Relaxed point defects in LiCu2SbS4 (I-42m)

Each is one defect in a periodic cell, named by the atoms that it adds and removes. Nearby atoms may have rearranged, and its site needn't be the most stable one. Unless it was free, the lattice is the bulk crystal's, which may come from another functional.

One S vacancy (Cu12Li6S23Sb6, charge -2), loosely relaxed in r2SCAN:
47
Lattice="2.7453 -8.2358 -5.3317 2.7453 8.2358 -5.3317 8.2358 -2.7453 5.3317" pbc="T T T"
Li 5.398 -0.084 -10.438
Cu 5.546 -2.83 -8.018
Cu 8.497 -0.232 -7.717
Cu 5.196 2.98 -7.664
S 6.808 -1.332 -6.878
S 4.198 -4.169 -6.754
S 4.061 1.316 -6.786
Li 8.282 -2.684 -5.456
Li 2.783 -2.772 -5.381
Sb 5.47 -0.022 -5.287
Li 2.766 2.794 -5.337
Sb 5.302 -5.707 -5.158
Li 8.213 2.718 -5.15
S 6.888 -4.108 -4.174
S 9.659 -1.313 -3.97
S 4.201 4.192 -3.985
S 12.269 -4.232 -3.807
S 4.098 -1.399 -3.84
S 6.797 1.334 -3.801
Cu 8.119 -5.496 -2.819
Cu 5.514 -2.885 -2.792
Cu 10.905 -2.753 -2.713
Cu 8.274 -0.019 -2.678
Cu 2.736 0.046 -2.645
Cu 5.458 2.846 -2.644
S 6.589 -6.603 -1.553
S 4.383 -4.457 -1.584
S 9.541 -4.16 -1.485
S 6.871 -1.452 -1.5
S 9.603 1.408 -1.462
S 6.944 4.134 -1.506
S 4.092 1.454 -1.435
S 9.817 -9.706 -1.334
S 1.262 -1.153 -1.338
Sb 8.254 -8.133 -0.168
Sb 2.857 -2.726 -0.214
Li 5.479 0.014 -0.09
Sb 8.245 -2.755 -0.036
Sb 8.181 2.71 -0.001
S 6.907 -4.066 1.442
S 9.614 -1.37 1.377
S 4.171 -1.345 1.427
S 9.628 -6.808 1.463
S 6.835 1.326 1.456
Cu 8.312 -5.407 2.729
Cu 5.58 -2.645 2.699
Cu 8.281 -0.014 2.69

One interstitial S atom (Cu12Li6S25Sb6, charge -2), loosely relaxed in r2SCAN:
49
Lattice="2.7453 -8.2358 -5.3317 2.7453 8.2358 -5.3317 8.2358 -2.7453 5.3317" pbc="T T T"
Li 6.084 -0.571 -9.848
Cu 5.494 -2.685 -8.106
S 4.153 1.357 -6.89
S 6.829 -1.327 -6.817
S 4.163 -3.97 -6.718
Li 8.185 2.412 -5.469
Sb 5.508 -5.428 -5.331
Li 8.224 -2.615 -5.302
Sb 5.388 -0.031 -5.346
S 4.069 4.173 -4.054
S 6.926 -4.119 -3.899
S 6.71 1.357 -3.903
S 4.211 -6.726 -3.801
S 12.187 -4.044 -3.787
S 4.085 -1.434 -3.829
S 9.504 -1.224 -3.821
Cu 7.9 5.157 -3.034
Cu 5.362 2.813 -2.766
Cu 5.534 -8.258 -2.678
Cu 2.678 -5.367 -2.694
Cu 2.759 0.023 -2.75
Cu 8.253 -5.472 -2.571
Cu 5.519 -2.79 -2.633
Cu 10.781 -2.645 -2.572
Cu 8.108 0.107 -2.618
S 0.977 -0.835 -1.539
S 9.464 1.539 -1.464
S 6.689 4.173 -1.487
S 6.96 -6.989 -1.436
S 4.261 -4.286 -1.431
S 6.775 -1.307 -1.401
S 4.074 1.415 -1.443
S 9.444 -3.986 -1.303
Sb 2.633 -2.804 -0.431
Li 11.019 0.138 -0.282
Sb 8.406 -8.353 0.04
Sb 8.132 2.898 -0.013
Li 10.817 -5.443 0.059
Li 5.4 0.03 0.09
Sb 8.044 -2.626 0.183
S 6.665 -4.357 1.187
S 3.861 -1.488 1.224
S 9.849 -1.271 1.177
S 6.929 1.469 1.459
S 9.471 -6.717 1.58
Cu 8.701 0.236 2.379
S 6.688 -1.448 2.553
Cu 8.067 -5.255 2.719
S 8.044 -1.781 4.049

One interstitial S atom (Cu12Li6S25Sb6, charge -1, atomic moments summing to 0.8 μB), loosely relaxed in r2SCAN:
49
Lattice="2.7453 -8.2358 -5.3317 2.7453 8.2358 -5.3317 8.2358 -2.7453 5.3317" pbc="T T T"
Li 6.358 -0.815 -9.657
Cu 5.436 -2.77 -8.027
Cu 8.294 0.011 -7.912
S 4.049 -4.083 -6.759
S 6.775 -1.323 -6.805
S 4.142 1.372 -6.839
Li 8.256 2.396 -5.354
Sb 5.446 -5.452 -5.328
Li 8.22 -2.608 -5.323
Sb 5.357 -0.017 -5.305
S 4.091 4.219 -4.047
S 6.856 -4.086 -3.944
S 6.689 1.367 -3.863
S 4.181 -6.775 -3.806
S 12.245 -4.057 -3.774
S 4.025 -1.397 -3.793
S 9.516 -1.224 -3.822
Cu 2.661 0.087 -2.697
Cu 5.378 2.875 -2.73
Cu 2.744 -5.404 -2.63
Cu 8.189 -5.419 -2.632
Cu 5.465 -2.77 -2.644
Cu 10.85 -2.641 -2.625
Cu 8.094 0.09 -2.63
S 0.923 -0.889 -1.509
S 4.042 1.465 -1.469
S 9.473 1.519 -1.498
S 6.763 4.252 -1.535
S 7.011 -6.954 -1.404
S 4.345 -4.333 -1.382
S 9.496 -4.019 -1.381
S 6.779 -1.326 -1.407
Sb 2.702 -2.826 -0.457
Li 11.025 0.167 -0.24
Sb 8.215 2.97 -0.084
Li 5.386 0.081 0.014
Sb 8.433 -8.37 0.061
Li 10.845 -5.457 0.05
Sb 8.125 -2.669 0.054
S 6.742 -4.263 1.249
S 3.839 -1.391 1.214
S 9.794 -1.274 1.182
S 6.864 1.607 1.328
S 9.547 -6.761 1.589
Cu 5.187 -2.924 2.196
Cu 8.509 0.275 2.228
S 6.82 -1.315 2.546
Cu 8.132 -5.338 2.66
S 7.669 -2.159 4.171

One interstitial Sb atom (Cu12Li6S24Sb7, charge +3), loosely relaxed in r2SCAN:
49
Lattice="2.7453 -8.2358 -5.3317 2.7453 8.2358 -5.3317 8.2358 -2.7453 5.3317" pbc="T T T"
Li 5.557 -0.031 -10.52
Cu 5.394 -2.749 -7.953
Cu 8.236 -0.029 -7.886
Cu 5.526 2.678 -7.949
S 6.743 -1.342 -6.776
S 4.068 1.347 -6.754
S 4.079 -4.195 -6.559
Li 3.515 3.602 -6.418
Li 8.191 2.679 -5.394
Li 8.092 -2.605 -5.272
Sb 5.41 0.022 -5.307
Sb 5.586 -5.566 -5.2
Sb 10.943 -0.031 -5.233
S 4.159 4.222 -4.027
S 4.156 -1.415 -3.86
S 6.802 1.371 -3.906
S 4.174 -6.861 -3.797
S 6.928 -4.158 -3.831
S 12.275 -4.056 -3.816
S 9.546 -1.334 -3.806
Cu 5.417 2.779 -2.784
Cu 5.54 -2.789 -2.658
Cu 8.268 -5.518 -2.59
Cu 10.903 -2.726 -2.617
Cu 8.154 0.033 -2.638
Cu 2.882 -0.121 -2.527
S 6.561 4.354 -1.624
S 4.099 -4.1 -1.457
S 4.126 1.423 -1.465
S 9.344 1.606 -1.478
S 6.933 -6.929 -1.417
S 9.6 -4.13 -1.366
S 1.363 -1.399 -1.39
S 6.851 -1.385 -1.426
S 9.484 -9.79 -1.269
Sb 8.021 3.253 -0.164
Sb 8.096 -2.857 -0.035
Sb 2.905 -2.61 -0.013
Li 5.571 0.105 -0.04
Li 10.875 -5.485 0.159
Sb 9.572 0.858 1.228
S 6.966 1.61 1.307
S 6.742 -4.137 1.448
S 4.147 -1.196 1.434
S 9.544 -6.923 1.584
S 9.56 -1.694 1.577
Cu 8.19 -5.414 2.632
Cu 5.409 -2.687 2.563
Cu 8.486 -0.528 3.244

S in place of one Li atom (Cu12Li5S25Sb6, charge +1), loosely relaxed in r2SCAN:
48
Lattice="2.7453 -8.2358 -5.3317 2.7453 8.2358 -5.3317 8.2358 -2.7453 5.3317" pbc="T T T"
Cu 5.414 -2.687 -8.078
S 6.822 -1.325 -6.879
S 4.108 -4.117 -6.811
S 4.187 1.392 -6.806
Li 8.266 -2.661 -5.455
Sb 5.585 -5.378 -5.351
S 13.086 -3.007 -5.357
Sb 5.498 -0.012 -5.367
Li 2.759 -2.724 -5.317
Li 8.276 2.718 -5.287
Sb 10.942 0.136 -5.229
S 4.083 4.172 -3.964
S 4.275 -6.72 -3.943
S 12.063 -4.093 -3.899
S 6.958 -3.997 -3.932
S 4.164 -1.339 -3.903
S 9.576 -1.31 -3.921
S 6.822 1.364 -3.921
Cu 5.419 2.77 -2.765
Cu 5.5 -8.19 -2.735
Cu 2.871 -5.472 -2.676
Cu 5.542 -2.719 -2.679
Cu 8.192 0.018 -2.675
Cu 2.818 0.051 -2.677
Cu 8.149 5.323 -2.727
Cu 8.155 -5.434 -2.628
Cu 10.888 -2.605 -2.562
S 6.854 -6.879 -1.47
S 1.615 -1.477 -1.524
S 9.615 1.363 -1.484
S 9.423 -9.779 -1.351
S 4.245 -4.157 -1.439
S 9.568 -4.081 -1.402
S 6.866 -1.347 -1.401
S 4.141 1.421 -1.425
S 6.817 3.999 -1.448
Sb 8.064 2.505 -0.064
Sb 2.839 -2.818 -0.035
Sb 8.213 -2.716 0.031
Li 5.429 -0.024 0.05
Li 10.979 -0.042 -0.025
S 9.665 -6.866 1.526
S 6.935 -4.139 1.473
S 4.099 -1.439 1.476
S 9.592 -1.388 1.477
S 6.788 1.305 1.607
Cu 8.314 -5.493 2.713
Cu 8.163 -0.127 2.771

S in place of one Li atom (Cu12Li5S25Sb6, charge -1), loosely relaxed in r2SCAN:
48
Lattice="2.7453 -8.2358 -5.3317 2.7453 8.2358 -5.3317 8.2358 -2.7453 5.3317" pbc="T T T"
S 6.297 -0.05 -9.813
Cu 5.397 -2.686 -8.075
Cu 5.473 2.804 -7.831
Cu 8.452 -0.153 -7.704
S 4.054 -4.071 -6.872
S 4.102 1.303 -6.773
S 6.844 -1.443 -6.731
Sb 5.459 -5.373 -5.37
Li 8.29 -2.779 -5.346
Sb 5.483 -0.034 -5.342
Li 8.168 2.776 -5.313
S 12.323 -4.118 -4.077
S 4.1 4.205 -3.955
S 6.864 -4.063 -3.894
S 9.638 -1.369 -3.922
S 4.111 -1.347 -3.908
S 6.801 1.351 -3.897
S 4.348 -6.765 -3.474
Cu 2.686 0.064 -2.797
Cu 10.882 2.618 -2.784
Cu 8.22 -5.489 -2.709
Cu 5.423 -2.765 -2.651
Cu 11.017 -2.812 -2.746
Cu 8.206 -0.023 -2.738
Cu 5.444 2.789 -2.717
S 1.389 -1.508 -1.83
S 9.596 -4.111 -1.491
S 6.854 -1.395 -1.498
S 4.005 1.446 -1.522
S 9.522 1.351 -1.48
S 6.865 4.068 -1.485
S 9.649 -9.675 -1.427
S 6.95 -6.838 -1.306
S 4.052 -4.005 -1.302
Sb 8.213 -2.741 -0.063
Li 5.373 -0.019 -0.135
Li 10.99 0.048 -0.065
Sb 8.321 -8.322 -0.025
Li 10.95 -5.489 -0.014
Sb 2.589 -2.496 -0.014
Sb 8.125 2.651 0.021
S 9.538 -1.325 1.345
S 9.626 -6.951 1.436
S 6.867 -4.103 1.392
S 6.685 1.251 1.387
S 4.184 -1.362 1.474
Cu 8.147 0.01 2.635
Cu 5.523 -2.758 2.66

S in place of one Li atom (Cu12Li5S25Sb6, charge -3), loosely relaxed in r2SCAN:
48
Lattice="2.7453 -8.2358 -5.3317 2.7453 8.2358 -5.3317 8.2358 -2.7453 5.3317" pbc="T T T"
Cu 5.563 -2.754 -7.906
Cu 8.273 -0.073 -7.93
S 4.137 -4.103 -6.66
S 4.214 1.339 -6.725
S 6.895 -1.373 -6.641
Li 2.855 2.893 -5.482
Li 8.28 2.332 -5.371
Sb 11.18 -0.296 -5.265
Sb 5.468 -5.509 -5.198
Li 8.261 -2.686 -5.164
Sb 5.427 -0.069 -5.198
S 4.17 -6.937 -3.862
S 4.128 4.133 -3.893
S 6.896 -4.161 -3.797
S 6.77 1.324 -3.767
S 4.065 -1.427 -3.672
S 9.55 -1.282 -3.685
S 12.373 -4.074 -3.594
Cu 7.914 5.231 -3.068
Cu 10.956 2.73 -2.699
Cu 2.83 -5.525 -2.64
Cu 2.68 0.069 -2.599
Cu 5.439 2.793 -2.6
Cu 8.3 -5.496 -2.524
Cu 5.497 -2.821 -2.522
Cu 10.909 -2.715 -2.501
Cu 8.145 0.045 -2.48
S 0.962 -1.034 -1.541
S 7.046 -7.074 -1.386
S 9.544 1.487 -1.395
S 6.76 4.244 -1.439
S 4.313 -4.384 -1.326
S 6.822 -1.383 -1.281
S 4.086 1.409 -1.335
S 9.519 -4.046 -1.239
Sb 2.655 -2.85 -0.309
Sb 8.345 3.049 0.018
Li 10.899 -5.503 0.127
Li 5.479 0.064 0.134
Sb 8.123 -2.712 0.267
S 6.698 -4.391 1.309
S 3.911 -1.446 1.254
S 9.886 -1.278 1.255
S 7.004 1.597 1.402
S 9.592 -6.916 1.551
Cu 8.571 0.212 2.37
S 6.937 -1.408 2.62
S 7.572 -2.542 4.231

S in place of one Li atom (Cu12Li5S25Sb6, charge -2, atomic moments summing to 0.8 μB), relaxed in r2SCAN:
48
Lattice="2.7453 -8.2358 -5.3317 2.7453 8.2358 -5.3317 8.2358 -2.7453 5.3317" pbc="T T T"
S 5.894 0.438 -9.497
Cu 5.595 -2.666 -7.938
S 6.803 1.294 -7.868
Cu 8.493 -0.299 -7.641
Cu 5.175 2.962 -7.617
S 4.122 -4.098 -6.983
S 7.059 -1.656 -6.546
S 3.843 1.502 -6.518
Sb 5.231 -5.711 -5.46
Sb 5.567 0.036 -5.521
Li 8.37 -3.053 -5.183
S 4.153 -1.332 -4.081
S 6.704 -4.329 -4.045
S 6.853 1.367 -3.984
S 4.127 4.228 -3.961
S 9.695 -1.386 -3.936
S 12.751 -3.704 -3.681
Cu 8.219 -5.612 -2.89
Cu 5.438 -2.809 -2.906
Cu 2.733 -0.026 -2.842
Cu 8.213 -0.025 -2.803
Cu 5.504 2.789 -2.797
Cu 10.929 2.716 -2.712
Cu 11.02 -2.697 -2.568
S 6.866 -1.491 -1.652
S 4.042 1.457 -1.679
S 9.574 -4.197 -1.639
S 1.34 -1.345 -1.597
S 9.637 -9.645 -1.542
S 9.496 1.361 -1.517
S 6.895 4.043 -1.543
S 7.033 -6.897 -1.352
S 4.087 -3.949 -1.409
Li 5.379 -0.041 -0.363
Li 11.027 -5.506 -0.168
Sb 8.234 -2.791 -0.157
Li 5.494 -5.476 -0.052
Sb 2.661 -2.578 -0.055
Sb 8.393 -8.334 -0.019
Li 10.75 0.184 0.137
Sb 8.231 2.747 0.076
S 6.68 1.179 1.153
S 9.666 -6.849 1.405
S 6.868 -4.099 1.351
S 9.481 -1.429 1.377
S 4.144 -1.293 1.358
Cu 8.147 0.059 2.524
Cu 5.48 -2.74 2.594

S in place of one Cu atom (Cu11Li6S25Sb6, charge +1), loosely relaxed in r2SCAN:
48
Lattice="2.7453 -8.2358 -5.3317 2.7453 8.2358 -5.3317 8.2358 -2.7453 5.3317" pbc="T T T"
Cu 5.535 -2.72 -8.031
S 4.685 2.597 -7.223
S 6.924 -1.338 -6.876
S 4.215 -4.13 -6.814
S 3.765 1.014 -6.396
Li 2.801 -8.144 -5.357
Sb 5.557 -5.51 -5.374
Li 2.868 -2.785 -5.352
Li 8.302 -2.734 -5.427
Sb 5.597 -0.229 -5.23
S 4.191 -6.752 -3.95
S 6.942 -4.117 -3.963
S 12.39 -4.104 -3.933
S 9.637 -1.336 -3.934
S 6.878 1.306 -3.935
S 4.207 4.155 -3.883
S 4.153 -1.441 -3.767
Cu 5.523 -8.173 -2.791
Cu 8.259 -5.498 -2.686
Cu 10.894 -2.834 -2.747
Cu 5.534 2.696 -2.732
Cu 5.631 -2.814 -2.637
Cu 2.739 -0.031 -2.626
Cu 8.283 0.001 -2.644
S 9.587 -9.563 -1.478
S 6.862 -6.856 -1.495
S 4.115 -4.018 -1.467
S 1.341 -1.395 -1.463
S 4.172 1.365 -1.478
S 9.6 1.43 -1.458
S 6.895 4.102 -1.51
S 9.624 -4.174 -1.421
S 6.952 -1.404 -1.42
Sb 8.223 -8.201 -0.069
Li 5.455 -5.484 -0.068
Sb 8.288 -2.766 0.032
Sb 2.746 -2.691 -0.025
Li 5.55 0.017 -0.015
Sb 8.238 2.789 -0.027
Li 10.932 0.156 0.084
S 9.493 -6.739 1.289
S 6.825 -4.066 1.393
S 4.121 -1.345 1.395
S 6.934 1.412 1.426
S 9.601 -1.4 1.497
Cu 8.186 -5.46 2.575
Cu 5.472 -2.702 2.634
Cu 8.272 0.02 2.668

S in place of one Sb atom (Cu12Li6S25Sb5, charge +1), loosely relaxed in r2SCAN:
48
Lattice="2.7453 -8.2358 -5.3317 2.7453 8.2358 -5.3317 8.2358 -2.7453 5.3317" pbc="T T T"
Cu 5.506 -2.694 -7.95
Cu 8.208 -0.022 -7.902
Cu 5.471 2.68 -7.897
S 4.139 -4.137 -6.758
S 6.702 -1.226 -6.684
S 4.278 1.188 -6.675
Li 8.214 -2.724 -5.35
Li 2.775 2.72 -5.368
Sb 5.491 -5.507 -5.32
Li 2.784 -2.727 -5.293
S 5.487 -0.023 -5.34
Sb 11.017 -0.027 -5.308
Li 8.188 2.712 -5.34
S 4.275 -1.193 -3.989
S 6.714 1.222 -3.974
S 4.135 -6.861 -3.887
S 6.844 -4.136 -3.888
S 12.34 -4.149 -3.933
S 4.119 4.175 -3.885
S 9.666 -1.386 -3.845
Cu 5.508 2.691 -2.754
Cu 8.221 -5.489 -2.651
Cu 5.471 -2.686 -2.734
Cu 2.771 0 -2.748
Cu 8.177 0.01 -2.75
Cu 8.22 5.486 -2.671
Cu 11.046 -2.752 -2.611
S 9.594 -9.606 -1.454
S 4.108 -4.057 -1.461
S 1.427 -1.379 -1.52
S 9.557 1.366 -1.504
S 6.856 4.063 -1.494
S 6.899 -6.897 -1.396
S 9.592 -4.115 -1.414
S 6.865 -1.38 -1.427
S 4.104 1.383 -1.431
Sb 8.211 -2.754 0.001
Sb 2.739 -2.708 -0.005
Li 0.021 -0.009 -0.043
Li 5.477 0.001 0.035
Sb 8.214 2.718 -0.024
S 6.865 -4.111 1.435
S 9.584 -1.378 1.411
S 9.624 -6.928 1.506
S 4.059 -1.376 1.504
S 6.877 1.395 1.456
Cu 8.244 -5.498 2.66
Cu 8.248 0.002 2.668

Li in place of one S atom (Cu12Li7S23Sb6, charge +1), loosely relaxed in r2SCAN:
48
Lattice="2.7453 -8.2358 -5.3317 2.7453 8.2358 -5.3317 8.2358 -2.7453 5.3317" pbc="T T T"
Li 5.781 0.313 -8.53
Cu 5.492 -2.779 -8.039
Cu 8.626 -0.323 -7.67
Cu 5.146 3.115 -7.657
S 6.819 -1.267 -6.884
S 4.185 1.31 -6.859
S 4.221 -4.111 -6.726
Li 8.198 -2.768 -5.387
Li 2.864 -2.666 -5.422
Li 2.788 2.775 -5.366
Sb 5.301 -5.662 -5.173
Sb 5.56 0.063 -5.229
S 12.341 -4.156 -3.97
S 6.812 -4.145 -3.999
S 4.177 -1.296 -3.871
S 9.622 -1.326 -3.908
S 4.172 4.159 -3.885
S 6.89 1.454 -3.817
Cu 8.2 -5.446 -2.757
Cu 10.941 -2.781 -2.75
Cu 5.553 -2.746 -2.722
Cu 8.269 0.042 -2.656
Cu 2.837 0.135 -2.653
Cu 5.496 2.841 -2.594
S 9.666 -9.465 -1.467
S 4.168 -4.066 -1.451
S 9.601 -4.112 -1.473
S 6.921 -1.38 -1.468
S 1.525 -1.322 -1.465
S 9.652 1.443 -1.466
S 6.968 4.179 -1.474
S 6.93 -6.813 -1.431
S 4.115 1.504 -1.38
Li 10.354 4.858 -0.817
Li 5.532 0.078 -0.119
Sb 8.263 -8.209 0.014
Li 5.545 -5.433 0.044
Sb 2.788 -2.727 0.012
Sb 8.321 -2.686 -0.029
Sb 8.175 2.687 -0.036
S 9.665 -6.781 1.37
S 4.213 -1.327 1.368
S 9.663 -1.328 1.435
S 6.871 1.382 1.449
S 6.971 -4.031 1.452
Cu 5.568 -2.644 2.645
Cu 8.352 -5.444 2.667
Cu 8.367 0.091 2.655

Li in place of one S atom (Cu12Li7S23Sb6, charge -1), loosely relaxed in r2SCAN:
48
Lattice="2.7453 -8.2358 -5.3317 2.7453 8.2358 -5.3317 8.2358 -2.7453 5.3317" pbc="T T T"
Cu 5.549 -2.764 -8.007
Li 7.051 1.318 -7.751
Cu 8.794 -0.456 -7.664
Cu 5.077 3.044 -7.669
S 6.812 -1.179 -6.995
S 4.208 -4.134 -6.759
S 4.036 1.326 -6.783
Li 8.239 -2.66 -5.557
Li 2.798 -2.751 -5.39
Li 13.449 -2.866 -5.291
Sb 5.377 -5.653 -5.236
Sb 5.431 -0.017 -5.237
Li 8.238 2.728 -5.237
S 6.954 -4.113 -4.208
S 9.601 -1.324 -3.966
S 4.157 4.225 -3.976
S 12.247 -4.203 -3.822
S 4.091 -1.428 -3.784
S 6.795 1.378 -3.831
Cu 8.179 -5.475 -2.839
Cu 5.526 -2.941 -2.848
Cu 10.875 -2.742 -2.715
Cu 2.717 0.033 -2.652
Cu 8.223 -0.003 -2.68
Cu 5.443 2.874 -2.673
S 4.435 -4.658 -1.808
S 6.793 -6.746 -1.513
S 9.551 -4.16 -1.475
S 6.859 -1.48 -1.549
S 9.579 1.413 -1.468
S 4.091 1.455 -1.482
S 6.939 4.151 -1.542
S 9.727 -9.578 -1.411
S 1.232 -1.132 -1.346
Sb 2.773 -2.77 -0.284
Li 5.497 0.02 -0.17
Sb 8.258 -8.173 -0.055
Sb 8.238 -2.744 -0.056
Li 10.971 0.072 0.011
Sb 8.179 2.738 -0.03
S 4.188 -1.396 1.277
S 6.872 -4.056 1.408
S 9.607 -1.374 1.371
S 6.851 1.331 1.385
S 9.578 -6.741 1.451
Cu 8.319 0.038 2.647
Cu 8.255 -5.364 2.737
Cu 5.546 -2.618 2.652

Li in place of one Sb atom (Cu12Li7S24Sb5, charge -4), loosely relaxed in r2SCAN:
48
Lattice="2.7453 -8.2358 -5.3317 2.7453 8.2358 -5.3317 8.2358 -2.7453 5.3317" pbc="T T T"
Li 5.478 0.001 -10.529
Cu 8.183 -0.068 -7.959
Cu 5.568 -2.674 -7.912
Cu 5.391 2.751 -7.941
S 4.142 -4.136 -6.799
S 6.882 -1.361 -6.705
S 4.142 1.391 -6.704
Li 2.814 -2.656 -5.361
Li 8.162 -2.678 -5.359
Sb 5.481 -5.539 -5.34
Li 5.49 -0.017 -5.339
Sb 10.951 0.015 -5.301
Li 8.173 2.637 -5.311
Li 2.821 2.651 -5.332
Sb 5.501 5.428 -5.325
S 6.816 -4.133 -3.888
S 4.086 -1.375 -3.949
S 9.61 -1.347 -3.885
S 6.868 1.352 -3.942
S 4.133 4.128 -3.867
S 4.116 -6.822 -3.798
S 12.336 -4.132 -3.756
Cu 8.233 -5.485 -2.709
Cu 5.404 -2.676 -2.735
Cu 2.789 -0.086 -2.69
Cu 8.166 0.041 -2.718
Cu 5.572 2.688 -2.739
Cu 8.222 5.469 -2.668
Cu 11.065 -2.649 -2.598
Cu 10.993 2.71 -2.633
S 6.904 -6.906 -1.5
S 9.58 -4.08 -1.485
S 6.877 -1.416 -1.54
S 4.099 1.39 -1.538
S 9.594 -9.612 -1.409
S 4.116 -4.123 -1.437
S 1.353 -1.389 -1.35
S 9.627 1.316 -1.395
S 6.841 4.119 -1.407
Li 5.504 0.002 -0.137
Sb 8.206 -2.753 -0.01
Sb 8.304 2.792 -0.026
S 9.629 -6.821 1.372
S 6.856 -4.167 1.444
S 4.139 -1.375 1.371
S 6.884 1.388 1.367
S 9.579 -1.434 1.489
Cu 8.231 -0.007 2.657

Li in place of one Sb atom (Cu12Li7S24Sb5, charge -3, atomic moments summing to 0.9 μB), loosely relaxed in r2SCAN:
48
Lattice="2.7453 -8.2358 -5.3317 2.7453 8.2358 -5.3317 8.2358 -2.7453 5.3317" pbc="T T T"
Li 5.477 0.005 -10.528
Cu 5.588 -2.666 -7.954
Cu 8.169 -0.085 -7.987
Cu 5.378 2.742 -7.961
S 4.152 -4.136 -6.804
S 6.851 -1.337 -6.727
S 4.17 1.357 -6.735
Li 2.818 -2.66 -5.369
Sb 5.491 -5.51 -5.346
Li 8.141 -2.663 -5.344
Li 5.487 -0.012 -5.264
Sb 10.961 0.015 -5.317
Li 2.831 2.627 -5.331
Li 8.181 2.644 -5.312
Sb 5.495 5.447 -5.323
S 6.814 -4.124 -3.881
S 4.086 -1.383 -3.945
S 9.6 -1.337 -3.885
S 6.877 1.365 -3.929
S 4.142 4.109 -3.865
S 4.13 -6.802 -3.812
S 12.311 -4.146 -3.777
Cu 8.227 -5.481 -2.704
Cu 5.389 -2.697 -2.727
Cu 2.792 -0.091 -2.688
Cu 8.168 0.045 -2.708
Cu 5.584 2.695 -2.716
Cu 8.237 5.463 -2.673
Cu 11.059 -2.63 -2.62
Cu 10.996 2.711 -2.638
S 6.902 -6.912 -1.497
S 9.577 -4.076 -1.48
S 6.872 -1.425 -1.53
S 4.092 1.386 -1.532
S 9.6 -9.612 -1.411
S 4.098 -4.125 -1.422
S 9.633 1.324 -1.393
S 6.852 4.129 -1.394
S 1.348 -1.387 -1.348
Li 5.499 -0.001 -0.13
Sb 8.217 -2.748 -0.012
Sb 8.274 2.762 -0.017
S 9.631 -6.818 1.372
S 6.869 -4.158 1.435
S 4.142 -1.378 1.384
S 6.873 1.376 1.384
S 9.588 -1.44 1.481
Cu 8.241 -0.013 2.652

Cu in place of one S atom (Cu13Li6S23Sb6, charge +1), loosely relaxed in r2SCAN:
48
Lattice="2.7453 -8.2358 -5.3317 2.7453 8.2358 -5.3317 8.2358 -2.7453 5.3317" pbc="T T T"
Cu 5.511 -2.782 -8.015
Cu 5.286 -0.087 -7.944
Cu 8.586 -0.294 -7.747
Cu 5.123 3.004 -7.676
S 6.849 -1.26 -6.844
S 4.202 -4.101 -6.732
S 4.088 1.338 -6.708
Li 8.213 -2.815 -5.357
Li 2.843 -2.695 -5.388
Sb 5.267 -5.669 -5.168
Sb 5.547 0.048 -5.095
S 6.791 -4.157 -4.002
S 12.355 -4.173 -4.008
S 9.615 -1.343 -3.921
S 4.167 4.155 -3.874
S 4.143 -1.335 -3.79
S 6.899 1.459 -3.747
Cu 8.203 -5.448 -2.777
Cu 10.932 -2.795 -2.767
Cu 5.516 -2.809 -2.689
Cu 8.263 -0.002 -2.638
Cu 2.788 0.104 -2.61
Cu 5.475 2.835 -2.568
S 9.637 -9.478 -1.532
S 6.924 -6.827 -1.46
S 4.128 -4.143 -1.453
S 9.611 -4.14 -1.474
S 1.483 -1.4 -1.504
S 6.91 -1.425 -1.467
S 9.64 1.408 -1.473
S 6.942 4.201 -1.51
S 4.081 1.498 -1.379
Li 10.683 5.193 -0.469
Li 5.517 0.063 -0.143
Sb 8.158 2.701 -0.101
Sb 8.257 -8.234 -0.021
Li 5.526 -5.49 0.018
Sb 2.775 -2.755 -0.007
Sb 8.311 -2.726 -0.033
Li 10.923 0.081 0.073
S 4.196 -1.35 1.341
S 9.65 -6.841 1.372
S 6.944 -4.083 1.405
S 6.864 1.392 1.399
S 9.62 -1.368 1.464
Cu 8.299 -5.485 2.631
Cu 5.578 -2.68 2.596
Cu 8.346 0.118 2.632

Cu in place of one S atom (Cu13Li6S23Sb6, charge -1), loosely relaxed in r2SCAN:
48
Lattice="2.7453 -8.2358 -5.3317 2.7453 8.2358 -5.3317 8.2358 -2.7453 5.3317" pbc="T T T"
Li 5.426 -0.059 -10.404
Cu 5.461 -2.836 -8.014
Cu 8.432 -0.29 -7.74
Cu 5.168 2.913 -7.697
S 6.746 -1.356 -6.889
S 4.113 -4.177 -6.784
S 4.023 1.285 -6.801
Li 8.328 -2.658 -5.516
Sb 5.378 -5.607 -5.28
Sb 5.448 -0.01 -5.298
Li 8.216 2.721 -5.217
S 6.93 -4.049 -4.222
S 9.667 -1.333 -3.972
S 4.146 4.185 -3.951
S 4.089 -1.391 -3.87
S 12.246 -4.233 -3.843
S 6.806 1.34 -3.832
Cu 4.773 -6.221 -2.872
Cu 8.138 -5.488 -2.88
Cu 5.532 -2.845 -2.839
Cu 10.874 -2.799 -2.713
Cu 2.703 0.005 -2.66
Cu 8.273 -0.025 -2.701
Cu 5.444 2.815 -2.669
S 6.605 -6.647 -1.631
S 4.334 -4.403 -1.645
S 9.513 -4.186 -1.499
S 6.864 -1.449 -1.52
S 4.081 1.41 -1.473
S 9.605 1.387 -1.478
S 6.934 4.097 -1.53
S 9.792 -9.734 -1.333
S 1.253 -1.187 -1.323
Sb 8.29 -8.18 -0.134
Li 10.985 -5.5 -0.053
Sb 8.225 -2.776 -0.069
Sb 2.781 -2.715 -0.14
Li 5.477 -0.011 -0.103
Li 10.97 0.029 -0.003
Sb 8.185 2.692 -0.037
S 6.898 -4.09 1.426
S 4.161 -1.361 1.427
S 9.587 -1.404 1.364
S 6.835 1.319 1.414
S 9.633 -6.814 1.462
Cu 8.298 -5.419 2.716
Cu 5.573 -2.679 2.683
Cu 8.228 -0.056 2.652
